Relaxed structures from a DFT study of Fe on Co's site at the prismatic ⟨a⟩ edge dislocation in Co (P63/mmc)

They can include metastable forms and reference structures, such as a clean host or a free molecule. Learned potentials proposed many of the starting structures, and made any amorphous part.

The defect in the dipole's cell (Co647Fe, net moment 1073.9 μB), relaxed in RPBE with the first 420 atoms held:
648
Lattice="34.2018 0 0 1.196 26.1624 0 0 0 8.156" pbc="T T T"
Co 17.907 1.325 0.001
Co 15.282 1.448 0.001
Co 33.582 1.363 0.001
Co 2.027 1.491 0.001
Co 4.681 1.609 0.001
Co 12.645 1.569 0.001
Co 7.336 1.68 0.001
Co 10.004 1.654 0.001
Co 21.863 3.33 0.001
Co 19.279 3.416 0.001
Co 32.184 3.433 0.001
Co 0.604 3.548 0.001
Co 16.681 3.523 0.001
Co 14.055 3.643 0.001
Co 3.256 3.677 0.001
Co 5.948 3.788 0.001
Co 8.689 3.794 0.001
Co 11.393 3.764 0.001
Co 20.625 5.539 0.001
Co 23.17 5.476 0.001
Co 25.712 5.454 0
Co 28.258 5.478 0
Co 30.814 5.542 0
Co 18.069 5.632 0.001
Co 33.387 5.639 0
Co 15.489 5.74 0.001
Co 1.791 5.756 0
Co 4.462 5.893 0
Co 12.86 5.859 0.001
Co 7.307 5.96 0.001
Co 10.089 5.976 0.001
Co 24.451 7.643 0
Co 26.961 7.641 0
Co 21.945 7.691 0.001
Co 29.471 7.686 0
Co 19.448 7.778 0.001
Co 31.973 7.774 0
Co 16.964 7.889 0.001
Co 34.456 7.896 0.001
Co 14.511 8.026 0.001
Co 2.693 8.055 0.001
Co 12.108 8.194 0.001
Co 5.075 8.252 0.001
Co 7.418 8.374 0.002
Co 9.756 8.363 0.001
Co 25.699 9.824 0
Co 28.177 9.848 0
Co 20.755 9.941 0.001
Co 23.222 9.857 0
Co 30.647 9.928 0
Co 33.101 10.05 0.001
Co 18.301 10.056 0.001
Co 1.332 10.203 0.001
Co 15.864 10.191 0.001
Co 13.442 10.341 0.001
Co 3.75 10.373 0.001
Co 6.172 10.517 0.001
Co 11.025 10.488 0.001
Co 8.597 10.565 0.001
Co 19.579 12.227 0.001
Co 17.148 12.363 0.001
Co 34.24 12.359 0.001
Co 2.466 12.515 0.001
Co 14.72 12.501 0.001
Co 4.905 12.645 0.001
Co 12.286 12.629 0.001
Co 7.365 12.718 0.001
Co 9.833 12.71 0.001
Co 18.404 14.535 0.001
Co 1.202 14.665 0.001
Co 15.973 14.668 0.001
Co 3.648 14.791 0.001
Co 13.531 14.785 0.001
Co 6.114 14.875 0.001
Co 8.594 14.902 0.001
Co 11.071 14.87 0.001
Co 17.246 16.829 0.001
Co 2.369 16.935 0.001
Co 14.794 16.94 0.001
Co 4.845 17.024 0.001
Co 12.322 17.026 0.001
Co 7.337 17.072 0.001
Co 9.833 17.072 0.001
Co 16.109 19.079 0.001
Co 3.535 19.158 0.001
Co 6.054 19.223 0.001
Co 8.577 19.248 0.001
Co 11.097 19.229 0.001
Co 13.61 19.169 0.001
Co 4.732 21.344 0.001
Co 14.95 21.284 0.001
Co 7.291 21.399 0.001
Co 9.845 21.406 0.001
Co 12.396 21.365 0.001
Co 3.377 23.429 0.001
Co 16.319 23.366 0.001
Co 5.975 23.517 0.001
Co 11.141 23.542 0.001
Co 13.726 23.47 0.001
Co 8.561 23.56 0.001
Co 17.711 25.425 0.001
Co 1.986 25.481 0.001
Co 15.089 25.548 0.001
Co 4.62 25.599 0.001
Co 12.473 25.646 0.001
Co 7.243 25.683 0.001
Co 9.857 25.705 0.001
Co 16.566 0.744 2.04
Co 0.731 0.806 2.04
Co 3.376 0.924 2.04
Co 13.939 0.867 2.04
Co 6.025 1.021 2.04
Co 8.662 1.047 2.04
Co 11.309 0.97 2.04
Co 20.552 2.698 2.04
Co 30.901 2.732 2.04
Co 17.96 2.802 2.04
Co 33.513 2.845 2.04
Co 15.352 2.922 2.04
Co 1.942 2.969 2.04
Co 12.724 3.042 2.04
Co 4.597 3.087 2.04
Co 10.064 3.137 2.04
Co 7.308 3.195 2.04
Co 21.884 4.802 2.04
Co 24.435 4.759 2.039
Co 26.988 4.764 2.04
Co 29.547 4.817 2.04
Co 19.329 4.884 2.04
Co 32.116 4.905 2.04
Co 0.498 5.011 2.04
Co 16.766 4.986 2.04
Co 3.113 5.12 2.04
Co 14.178 5.092 2.04
Co 5.794 5.2 2.04
Co 8.76 5.176 2.04
Co 11.54 5.184 2.04
Co 23.183 6.936 2.039
Co 25.704 6.915 2.039
Co 28.227 6.94 2.039
Co 20.671 6.998 2.04
Co 30.746 7.003 2.039
Co 18.172 7.089 2.04
Co 33.251 7.098 2.04
Co 1.523 7.213 2.04
Co 15.695 7.195 2.04
Co 3.937 7.349 2.04
Co 13.263 7.314 2.04
Co 10.896 7.438 2.04
Co 6.281 7.463 2.041
Co 8.582 7.479 2.041
Co 21.96 9.141 2.04
Co 24.448 9.093 2.039
Co 26.944 9.091 2.039
Co 29.437 9.137 2.039
Co 19.489 9.227 2.04
Co 31.914 9.225 2.04
Co 17.037 9.339 2.04
Co 34.367 9.346 2.04
Co 2.593 9.495 2.04
Co 14.605 9.47 2.04
Co 12.192 9.616 2.04
Co 5.001 9.655 2.04
Co 9.791 9.741 2.04
Co 7.399 9.761 2.041
Co 20.752 11.383 2.04
Co 18.31 11.501 2.04
Co 33.081 11.494 2.04
Co 1.31 11.644 2.04
Co 15.879 11.634 2.04
Co 3.734 11.798 2.04
Co 13.454 11.774 2.04
Co 6.161 11.919 2.04
Co 11.028 11.897 2.04
Co 8.596 11.958 2.04
Co 17.136 13.806 2.04
Co 14.705 13.942 2.04
Co 2.472 13.952 2.04
Co 4.911 14.076 2.04
Co 7.362 14.142 2.04
Co 9.819 14.136 2.04
Co 12.267 14.062 2.04
Co 15.982 16.112 2.04
Co 3.635 16.233 2.04
Co 13.528 16.227 2.04
Co 6.105 16.314 2.04
Co 8.584 16.34 2.04
Co 11.061 16.309 2.04
Co 14.834 18.39 2.04
Co 4.811 18.475 2.04
Co 7.321 18.523 2.04
Co 9.83 18.522 2.04
Co 12.336 18.475 2.04
Co 16.21 20.536 2.04
Co 3.465 20.619 2.04
Co 13.654 20.628 2.04
Co 6.022 20.685 2.04
Co 8.568 20.71 2.04
Co 11.11 20.689 2.04
Co 4.695 22.818 2.04
Co 12.416 22.836 2.04
Co 14.999 22.752 2.04
Co 7.276 22.873 2.04
Co 9.846 22.879 2.04
Co 16.37 24.843 2.04
Co 3.33 24.912 2.04
Co 5.953 25.005 2.04
Co 8.555 25.049 2.04
Co 11.148 25.03 2.04
Co 13.756 24.95 2.04
Co 17.907 1.325 4.079
Co 15.282 1.448 4.079
Co 33.582 1.363 4.079
Co 2.027 1.491 4.079
Co 4.681 1.609 4.079
Co 12.645 1.569 4.079
Co 7.336 1.68 4.079
Co 10.004 1.654 4.079
Co 21.863 3.33 4.079
Co 19.279 3.416 4.079
Co 32.184 3.433 4.079
Co 0.604 3.548 4.078
Co 16.681 3.523 4.079
Co 14.055 3.643 4.079
Co 3.256 3.677 4.079
Co 5.948 3.788 4.079
Co 8.689 3.794 4.079
Co 11.393 3.764 4.079
Co 20.625 5.539 4.079
Co 23.17 5.476 4.079
Co 25.712 5.454 4.078
Co 28.258 5.478 4.078
Co 30.814 5.542 4.078
Co 18.069 5.632 4.079
Co 33.387 5.639 4.078
Co 15.489 5.74 4.079
Co 1.791 5.756 4.078
Co 4.462 5.893 4.078
Co 12.86 5.859 4.079
Co 7.307 5.96 4.079
Co 10.089 5.976 4.079
Co 24.451 7.643 4.078
Co 26.961 7.641 4.078
Co 21.945 7.691 4.079
Co 29.471 7.686 4.078
Co 19.448 7.778 4.079
Co 31.973 7.774 4.078
Co 16.964 7.889 4.079
Co 34.456 7.897 4.079
Co 14.511 8.026 4.079
Co 2.693 8.055 4.079
Co 12.108 8.194 4.079
Co 5.075 8.252 4.079
Co 7.418 8.374 4.08
Co 9.756 8.363 4.079
Co 25.699 9.824 4.078
Co 28.177 9.848 4.078
Co 20.755 9.941 4.079
Co 23.222 9.857 4.078
Co 30.647 9.928 4.078
Co 33.101 10.05 4.079
Co 18.301 10.056 4.079
Co 1.332 10.203 4.079
Co 15.864 10.191 4.079
Co 13.442 10.341 4.079
Co 3.75 10.373 4.079
Co 6.172 10.517 4.079
Co 11.025 10.488 4.079
Co 8.597 10.565 4.079
Co 19.579 12.227 4.079
Co 17.148 12.363 4.079
Co 34.24 12.359 4.079
Co 2.466 12.515 4.079
Co 14.72 12.501 4.079
Co 4.905 12.645 4.079
Co 12.286 12.629 4.079
Co 7.365 12.718 4.079
Co 9.833 12.71 4.079
Co 18.404 14.535 4.079
Co 1.202 14.665 4.079
Co 15.973 14.668 4.079
Co 3.648 14.791 4.079
Co 13.531 14.785 4.079
Co 6.114 14.875 4.079
Co 8.594 14.902 4.079
Co 11.071 14.87 4.079
Co 17.246 16.829 4.079
Co 2.369 16.935 4.079
Co 14.794 16.94 4.079
Co 4.845 17.024 4.079
Co 12.322 17.026 4.079
Co 7.337 17.072 4.079
Co 9.833 17.072 4.079
Co 16.109 19.079 4.079
Co 3.535 19.158 4.079
Co 6.054 19.223 4.079
Co 8.577 19.248 4.079
Co 11.097 19.229 4.079
Co 13.61 19.169 4.079
Co 4.732 21.344 4.079
Co 14.95 21.284 4.079
Co 7.291 21.399 4.079
Co 9.845 21.406 4.079
Co 12.396 21.365 4.079
Co 3.377 23.429 4.079
Co 16.319 23.366 4.079
Co 5.975 23.517 4.079
Co 11.141 23.542 4.079
Co 13.726 23.47 4.079
Co 8.561 23.56 4.079
Co 17.711 25.425 4.079
Co 1.986 25.481 4.079
Co 15.089 25.548 4.079
Co 4.62 25.599 4.079
Co 12.473 25.646 4.079
Co 7.243 25.683 4.079
Co 9.857 25.705 4.079
Co 16.566 0.744 6.118
Co 0.731 0.806 6.118
Co 3.376 0.924 6.118
Co 13.939 0.867 6.118
Co 6.025 1.021 6.118
Co 8.662 1.047 6.118
Co 11.309 0.97 6.118
Co 20.552 2.698 6.118
Co 30.901 2.732 6.118
Co 17.96 2.802 6.118
Co 33.513 2.845 6.118
Co 15.352 2.922 6.118
Co 1.942 2.969 6.118
Co 12.724 3.042 6.118
Co 4.597 3.087 6.118
Co 10.064 3.137 6.118
Co 7.308 3.195 6.118
Co 21.884 4.802 6.118
Co 24.435 4.759 6.117
Co 26.988 4.764 6.118
Co 29.547 4.817 6.118
Co 19.329 4.884 6.118
Co 32.116 4.905 6.118
Co 0.498 5.011 6.118
Co 16.766 4.986 6.118
Co 3.113 5.12 6.118
Co 14.178 5.092 6.118
Co 5.794 5.2 6.118
Co 8.76 5.176 6.118
Co 11.54 5.184 6.118
Co 23.183 6.936 6.117
Co 25.704 6.915 6.117
Co 28.227 6.94 6.117
Co 20.671 6.998 6.118
Co 30.746 7.003 6.117
Co 18.172 7.089 6.118
Co 33.251 7.098 6.118
Co 1.523 7.213 6.118
Co 15.695 7.195 6.118
Co 3.937 7.349 6.118
Co 13.263 7.314 6.118
Co 10.896 7.438 6.118
Co 6.281 7.463 6.119
Co 8.582 7.479 6.119
Co 21.96 9.141 6.118
Co 24.448 9.093 6.117
Co 26.944 9.091 6.117
Co 29.437 9.137 6.117
Co 19.489 9.227 6.118
Co 31.914 9.225 6.118
Co 17.037 9.339 6.118
Co 34.367 9.346 6.118
Co 2.593 9.495 6.118
Co 14.605 9.47 6.118
Co 12.192 9.616 6.118
Co 5.001 9.655 6.118
Co 9.791 9.741 6.118
Co 7.399 9.761 6.119
Co 20.752 11.383 6.118
Co 18.31 11.501 6.118
Co 33.081 11.494 6.118
Co 1.31 11.644 6.118
Co 15.879 11.634 6.118
Co 3.734 11.798 6.118
Co 13.454 11.774 6.118
Co 6.161 11.919 6.118
Co 11.028 11.897 6.118
Co 8.596 11.958 6.118
Co 17.136 13.806 6.118
Co 14.705 13.942 6.118
Co 2.472 13.952 6.118
Co 4.911 14.076 6.118
Co 7.362 14.142 6.118
Co 9.819 14.136 6.118
Co 12.267 14.062 6.118
Co 15.982 16.112 6.118
Co 3.635 16.233 6.118
Co 13.528 16.227 6.118
Co 6.105 16.314 6.118
Co 8.584 16.34 6.118
Co 11.061 16.309 6.118
Co 14.834 18.39 6.118
Co 4.811 18.475 6.118
Co 7.321 18.523 6.118
Co 9.83 18.522 6.118
Co 12.336 18.475 6.118
Co 16.21 20.536 6.118
Co 3.465 20.619 6.118
Co 13.654 20.628 6.118
Co 6.022 20.685 6.118
Co 8.568 20.71 6.118
Co 11.11 20.689 6.118
Co 4.695 22.818 6.118
Co 12.416 22.836 6.118
Co 14.999 22.752 6.118
Co 7.276 22.873 6.118
Co 9.846 22.879 6.118
Co 16.37 24.843 6.118
Co 3.33 24.912 6.118
Co 5.953 25.005 6.118
Co 8.555 25.049 6.118
Co 11.148 25.03 6.118
Co 13.756 24.95 6.118
Co 23.135 1.128 0
Co 25.721 1.099 0.001
Co 28.313 1.141 0.001
Co 20.52 1.222 0.001
Co 30.943 1.247 0.001
Co 24.434 3.282 0
Co 27 3.285 0.001
Co 29.578 3.338 0.001
Co 24.464 12.033 0
Co 26.92 12.023 0
Co 22.016 12.109 0.001
Co 29.372 12.085 0
Co 31.811 12.205 0.001
Co 25.689 14.213 0
Co 28.123 14.244 0
Co 23.257 14.278 0.001
Co 20.831 14.398 0.001
Co 30.551 14.36 0.001
Co 32.975 14.513 0.001
Co 24.498 16.437 0.002
Co 29.289 16.503 0.003
Co 22.095 16.56 0
Co 19.68 16.699 0.001
Co 31.697 16.662 0
Co 34.121 16.812 0.001
Co 23.401 18.733 0.001
Co 30.365 18.804 0.002
Co 21.024 18.856 0.001
Co 32.772 18.946 0.001
Co 18.586 18.971 0.001
Co 1.037 19.063 0.001
Co 22.676 20.988 -0.001
Co 31.197 21.04 0
Co 20.075 21.077 0.001
Co 17.506 21.183 0.001
Co 33.794 21.152 0.001
Co 2.167 21.258 0.001
Co 26.939 22.862 0.01
Co 21.524 23.14 0
Co 32.348 23.197 0
Co 18.914 23.252 0.001
Co 34.971 23.319 0.001
Co 25.617 25.088 0
Co 28.23 25.1 0
Co 22.954 25.205 0.001
Co 30.9 25.234 0.001
Co 20.327 25.311 0.001
Co 33.549 25.359 0.001
Co 24.421 0.444 2.04
Co 21.802 0.522 2.04
Co 27.027 0.458 2.04
Co 19.185 0.626 2.04
Co 29.655 0.559 2.04
Co 32.291 0.682 2.04
Co 23.14 2.618 2.04
Co 25.717 2.595 2.04
Co 28.299 2.636 2.04
Co 23.212 11.299 2.039
Co 25.688 11.265 2.039
Co 28.168 11.289 2.039
Co 30.634 11.369 2.039
Co 26.918 13.449 2.039
Co 22.001 13.544 2.039
Co 24.452 13.463 2.039
Co 29.377 13.517 2.039
Co 31.818 13.643 2.04
Co 19.566 13.67 2.04
Co 34.246 13.799 2.04
Co 25.694 15.611 2.039
Co 28.116 15.649 2.039
Co 23.265 15.693 2.039
Co 20.847 15.834 2.04
Co 30.539 15.786 2.039
Co 18.422 15.979 2.04
Co 32.956 15.953 2.04
Co 1.185 16.107 2.04
Co 24.551 17.826 2.039
Co 26.886 17.816 2.039
Co 29.222 17.913 2.039
Co 22.186 17.987 2.04
Co 19.776 18.145 2.04
Co 31.606 18.1 2.04
Co 17.317 18.277 2.04
Co 34.038 18.26 2.04
Co 2.313 18.385 2.04
Co 24.043 20.187 2.039
Co 21.379 20.309 2.04
Fe 26.943 20.272 2.039
Co 29.877 20.262 2.04
Co 18.772 20.424 2.04
Co 32.508 20.4 2.04
Co 35.102 20.52 2.04
Co 22.837 22.418 2.04
Co 25.523 22.37 2.04
Co 28.353 22.38 2.04
Co 20.202 22.527 2.04
Co 31.045 22.488 2.04
Co 17.591 22.646 2.04
Co 33.683 22.613 2.04
Co 2.096 22.729 2.04
Co 24.253 24.514 2.04
Co 26.928 24.45 2.04
Co 29.601 24.548 2.04
Co 21.614 24.608 2.04
Co 18.989 24.724 2.04
Co 32.257 24.673 2.04
Co 34.898 24.8 2.04
Co 23.135 1.128 4.079
Co 25.721 1.099 4.078
Co 28.313 1.141 4.079
Co 20.52 1.222 4.079
Co 30.943 1.247 4.079
Co 24.434 3.282 4.079
Co 27 3.285 4.079
Co 29.578 3.338 4.079
Co 24.464 12.033 4.078
Co 26.92 12.023 4.078
Co 22.016 12.109 4.079
Co 29.372 12.085 4.078
Co 31.811 12.205 4.078
Co 25.689 14.213 4.078
Co 28.123 14.244 4.078
Co 23.257 14.278 4.078
Co 20.831 14.398 4.079
Co 30.551 14.36 4.078
Co 32.975 14.513 4.079
Co 24.498 16.437 4.077
Co 26.892 16.406 4.08
Co 29.289 16.503 4.076
Co 22.095 16.56 4.079
Co 19.68 16.699 4.079
Co 31.697 16.662 4.079
Co 34.121 16.812 4.079
Co 23.401 18.733 4.079
Co 25.724 18.682 4.088
Co 28.023 18.701 4.093
Co 30.365 18.804 4.077
Co 21.024 18.856 4.078
Co 32.772 18.946 4.079
Co 18.586 18.971 4.079
Co 1.037 19.063 4.079
Co 25.327 20.943 4.081
Co 28.564 20.933 4.083
Co 22.676 20.988 4.08
Co 31.197 21.04 4.08
Co 20.075 21.077 4.079
Co 17.506 21.183 4.079
Co 33.794 21.152 4.079
Co 2.167 21.258 4.079
Co 26.939 22.862 4.07
Co 24.162 23.044 4.082
Co 21.524 23.14 4.079
Co 29.698 23.07 4.081
Co 32.348 23.197 4.08
Co 18.914 23.252 4.079
Co 34.971 23.319 4.079
Co 25.617 25.088 4.079
Co 28.23 25.1 4.079
Co 22.954 25.205 4.079
Co 30.9 25.234 4.079
Co 20.327 25.311 4.079
Co 33.549 25.359 4.079
Co 24.422 0.441 6.118
Co 21.803 0.521 6.118
Co 27.026 0.456 6.118
Co 19.186 0.625 6.118
Co 29.653 0.558 6.118
Co 32.29 0.681 6.118
Co 23.14 2.618 6.118
Co 25.717 2.594 6.118
Co 28.298 2.635 6.118
Co 23.212 11.299 6.117
Co 25.688 11.264 6.117
Co 28.168 11.288 6.117
Co 30.634 11.369 6.117
Co 26.918 13.448 6.117
Co 22 13.543 6.117
Co 24.452 13.461 6.117
Co 29.378 13.516 6.117
Co 31.819 13.642 6.118
Co 19.566 13.669 6.118
Co 34.246 13.799 6.118
Co 25.694 15.609 6.117
Co 28.116 15.647 6.117
Co 23.264 15.689 6.117
Co 20.846 15.834 6.118
Co 30.54 15.782 6.117
Co 18.421 15.979 6.118
Co 32.957 15.953 6.118
Co 1.186 16.107 6.118
Co 24.544 17.814 6.117
Co 26.883 17.804 6.117
Co 29.228 17.898 6.117
Co 22.184 17.988 6.118
Co 19.775 18.145 6.118
Co 31.605 18.101 6.118
Co 17.317 18.277 6.118
Co 34.038 18.26 6.118
Co 2.313 18.385 6.118
Co 24.066 20.18 6.117
Co 21.379 20.309 6.118
Co 26.942 20.25 6.117
Co 29.859 20.254 6.118
Co 18.773 20.424 6.118
Co 32.507 20.4 6.118
Co 35.102 20.52 6.118
Co 25.535 22.347 6.118
Co 22.844 22.413 6.118
Co 28.344 22.359 6.118
Co 20.202 22.527 6.118
Co 31.038 22.483 6.118
Co 17.591 22.646 6.118
Co 33.682 22.613 6.118
Co 2.096 22.729 6.118
Co 26.928 24.441 6.118
Co 24.258 24.511 6.118
Co 29.596 24.544 6.118
Co 21.617 24.606 6.118
Co 18.989 24.724 6.118
Co 32.254 24.672 6.118
Co 34.898 24.799 6.118
Co 25.724 18.682 8.147
Co 28.023 18.701 8.141
Co 26.892 16.406 8.155
Co 25.327 20.943 8.154
Co 28.564 20.933 8.152
Co 24.162 23.044 8.154
Co 29.698 23.07 8.155
